Relaxed structures: AlAs/Al0.75Ga0.25P0.6875Sb0.3125 on GaAs(001)

Each layer is strained to the substrate's lattice, and an alloy is one quasirandom cell.

A superlattice of the two layers (Al43As24Ga5P18Sb6), relaxed in r2SCAN:
96
Lattice="7.9917 0 0 0 7.9917 0 0 0 34.0855" pbc="T T T"
Al 4.008 3.983 0.629
Al 4.038 0.015 0.67
Al 7.96 0.002 0.698
Al 7.986 3.993 0.653
As 2.01 0.007 2.073
As 5.99 0.007 2.141
As 2.008 3.991 2.064
As 5.991 3.99 2.085
Al 2.004 2 3.51
Al 5.995 2.011 3.539
Al 2.007 5.994 3.499
Al 5.991 5.982 3.527
As 0.01 5.991 4.94
As 0.01 2.003 4.951
As 3.992 2.003 4.956
As 3.993 5.99 4.951
Al 3.997 0 6.38
Al 0.006 3.999 6.379
Al 3.995 3.998 6.385
Al 0.004 7.99 6.375
As 1.999 0 7.81
As 5.998 0 7.81
As 1.999 3.998 7.809
As 5.998 3.998 7.81
Al 1.998 2.002 9.236
Al 5.996 2 9.243
Al 1.999 5.991 9.237
Al 5.996 5.994 9.244
As 0.007 2.004 10.671
As 3.991 2.004 10.669
As 0.008 5.989 10.67
As 3.991 5.99 10.671
Al 0.019 -0.001 12.089
Al 3.979 0.001 12.09
Al 0.003 3.997 12.112
Al 3.992 3.997 12.112
As 5.993 3.997 13.54
As 5.996 7.99 13.475
As 1.998 -0.001 13.552
As 1.998 3.997 13.558
Al 5.995 1.962 14.926
Al 5.995 6.029 14.931
Al 1.994 1.998 14.993
Al 1.995 5.995 14.996
As 4.029 1.974 16.382
As 7.955 1.971 16.391
As 4.028 6.016 16.389
As 7.956 6.023 16.4
Al 4.149 3.992 17.767
Al 7.842 3.992 17.773
Ga 4.012 0.003 17.866
Al 7.966 0.007 17.878
P 1.998 0.009 19.184
P 5.983 0.006 19.248
Sb 2.006 3.985 19.23
P 5.988 3.989 19.263
Al 5.975 1.983 20.623
Al 5.984 6.007 20.595
Al 2.009 1.831 20.688
Al 1.996 6.157 20.652
P 3.985 6.041 21.95
P 7.988 6.044 21.94
P 7.987 1.945 21.961
P 3.99 1.952 22.02
Al 0.119 4.002 23.196
Ga 3.876 4.036 23.269
Al 7.983 7.981 23.343
Ga 4.006 7.95 23.391
P 1.958 4.034 24.694
Sb 6.013 4.021 24.747
P 6.022 7.936 24.693
P 1.969 7.964 24.711
Al 1.986 2.005 25.987
Al 5.991 1.793 26.105
Al 1.857 6.005 26.128
Ga 6.112 6.16 26.248
Sb 3.971 1.944 27.7
Sb 0.017 1.959 27.696
Sb 3.977 6.037 27.699
P 0.01 6.069 27.685
Al 7.852 4.159 29.098
Al 4.182 3.994 29.266
Al 0.026 7.868 29.285
Ga 3.953 7.98 29.41
Sb 1.975 4.019 30.639
P 6.061 4.026 30.675
P 1.96 7.957 30.729
P 6.018 7.967 30.656
Al 6.034 1.982 31.993
Al 6.002 6.012 32.042
Al 1.97 1.874 32.126
Al 2 6.106 32.185
P 4.033 1.977 33.366
P 7.962 1.973 33.429
P 4.037 6.016 33.43
P 7.96 6.017 33.444
